Relaxed structures: In0.375Ga0.625P0.125Sb0.875/In0.75Al0.25P on GaAs0.3125Sb0.6875(001)

Each layer is strained to the substrate's lattice, and an alloy is one quasirandom cell.

Bulk In0.375Ga0.625P0.125Sb0.875, strained in its (001) plane (10 Ga, 6 In, 2 P and 14 Sb atoms), relaxed in r2SCAN+rVV10:
32
Lattice="8.4372 0 0 0 8.4372 0 0 0 12.7842" pbc="T T T"
Ga 4.376 4.274 0.983
In 8.289 4.274 0.968
In 4.351 8.38 0.966
In 8.287 8.368 0.971
Sb 2.209 4.249 2.466
P 6.221 4.25 2.489
Sb 2.104 8.422 2.579
P 6.314 8.418 2.589
Ga 6.279 2.138 3.819
Ga 6.278 6.31 3.824
Ga 2.137 2.154 4.035
Ga 2.135 6.297 4.059
Sb 8.382 2.206 5.445
Sb 8.375 6.244 5.418
Sb 4.264 6.33 5.531
Sb 4.26 2.107 5.559
Ga 4.241 4.241 7.096
Ga 8.411 4.248 7.081
Ga 4.245 8.413 7.111
In 8.428 8.423 7.109
Sb 2.107 4.287 8.64
Sb 6.33 4.29 8.649
Sb 2.218 8.361 8.771
Sb 6.235 8.353 8.769
Ga 6.299 6.279 10.332
In 6.294 2.144 10.356
In 2.161 2.15 10.421
Ga 2.156 6.278 10.379
Sb 8.409 6.32 11.865
Sb 4.269 6.221 11.987
Sb 8.407 2.101 12.082
Sb 4.272 2.213 12.201

Bulk In0.75Al0.25P, strained in its (001) plane (4 Al, 12 In and 16 P atoms), relaxed in r2SCAN+rVV10:
32
Lattice="8.4372 0 0 0 8.4372 0 0 0 11.1117" pbc="T T T"
In 4.236 0.02 0.669
In 8.419 0.021 0.655
Al 4.238 4.202 0.676
In 8.42 4.2 0.658
P 2.222 4.206 1.992
P 6.216 4.219 2.022
P 2.117 0.007 2.078
P 6.32 8.436 2.109
In 2.168 2.127 3.494
In 6.27 2.129 3.502
In 2.171 6.307 3.501
In 6.274 6.307 3.509
P 0.002 2.118 4.835
P 8.432 6.319 4.867
P 4.217 2.108 5.042
P 4.234 6.328 5.072
Al 4.233 0.018 6.293
In 8.416 0.018 6.281
Al 4.234 4.2 6.283
In 8.416 4.202 6.275
P 2.211 4.217 7.545
P 2.22 0.001 7.579
P 6.221 4.116 7.634
P 6.209 0.103 7.667
In 2.163 2.127 9.002
Al 6.273 2.129 9
In 2.167 6.309 9
In 6.273 6.31 8.998
P 8.334 2.112 10.268
P 4.323 2.215 10.419
P 0.001 6.328 10.355
P 4.221 6.224 10.509

A superlattice of the two layers (5 Al, 15 Ga, 28 In, 28 P and 20 Sb atoms), relaxed in r2SCAN:
96
Lattice="8.4372 0 0 0 8.4372 0 0 0 35.8632" pbc="T T T"
In 8.307 0.001 0.949
In 4.337 0.002 0.986
Ga 4.361 4.219 0.97
In 8.306 4.216 0.999
Sb 2.22 4.211 2.49
P 6.212 4.215 2.482
Sb 2.095 0.016 2.595
P 6.327 0.006 2.573
Ga 6.279 2.132 3.83
Ga 6.28 6.308 3.79
Ga 2.135 6.296 4.035
Ga 2.138 2.151 4.084
Sb 8.372 6.245 5.402
Sb 8.372 2.205 5.466
Sb 4.267 6.329 5.512
Sb 4.271 2.104 5.581
Ga 4.244 4.249 7.099
Ga 8.407 4.258 7.082
Ga 4.248 8.401 7.111
In 8.425 8.414 7.114
Sb 2.104 4.29 8.639
Sb 6.33 4.295 8.658
Sb 6.232 8.35 8.774
Sb 2.22 8.36 8.77
Ga 6.296 6.282 10.341
In 6.293 2.142 10.366
In 2.16 2.151 10.422
Ga 2.153 6.28 10.376
Sb 8.41 6.333 11.865
Sb 4.262 6.215 11.987
Sb 8.409 2.082 12.09
Sb 4.267 2.225 12.212
In 8.288 4.277 13.729
In 4.344 8.376 13.738
Ga 4.365 4.285 13.79
In 8.296 8.358 13.786
Sb 2.181 4.264 15.26
P 6.24 4.256 15.266
Sb 2.124 8.405 15.385
P 6.295 8.41 15.373
Ga 6.28 2.139 16.588
Ga 6.279 6.306 16.626
Ga 2.135 2.156 16.809
Ga 2.135 6.291 16.891
Sb 8.376 2.132 18.202
Sb 8.363 6.309 18.241
Sb 4.266 2.212 18.303
Sb 4.28 6.228 18.342
In 4.244 0.009 19.971
In 8.407 0.009 19.994
Al 4.245 4.213 20.034
In 8.402 4.211 20.027
P 2.221 4.224 21.342
P 6.206 4.215 21.396
P 2.125 8.431 21.405
P 6.309 0.005 21.454
In 2.173 2.119 22.832
In 6.263 2.12 22.871
In 2.174 6.318 22.869
In 6.267 6.319 22.869
P 0.007 2.12 24.187
P 8.428 6.321 24.226
P 4.21 2.108 24.404
P 4.235 6.33 24.439
In 8.414 0.021 25.639
In 8.414 4.201 25.636
Al 4.232 0.02 25.658
Al 4.234 4.2 25.65
P 2.219 0 26.934
P 2.211 4.219 26.909
P 6.207 0.104 27.03
P 6.22 4.116 27.007
In 2.166 2.123 28.359
Al 6.271 2.124 28.371
In 2.17 6.315 28.36
In 6.27 6.316 28.378
P 8.342 2.098 29.625
P 0.011 6.342 29.721
P 4.316 2.208 29.789
P 4.21 6.232 29.888
In 0 4.195 31.104
In 4.221 0.025 31.178
In 8.436 0.026 31.156
Al 4.228 4.198 31.153
P 6.238 4.217 32.446
P 2.208 4.193 32.479
P 2.117 0.019 32.627
P 6.326 0.002 32.593
In 6.303 6.281 33.947
In 6.3 2.157 33.951
In 2.149 6.278 34.009
In 2.149 2.155 34.051
P 8.395 2.133 35.394
P 8.405 6.303 35.387
P 4.278 2.216 35.504
P 4.27 6.223 35.495
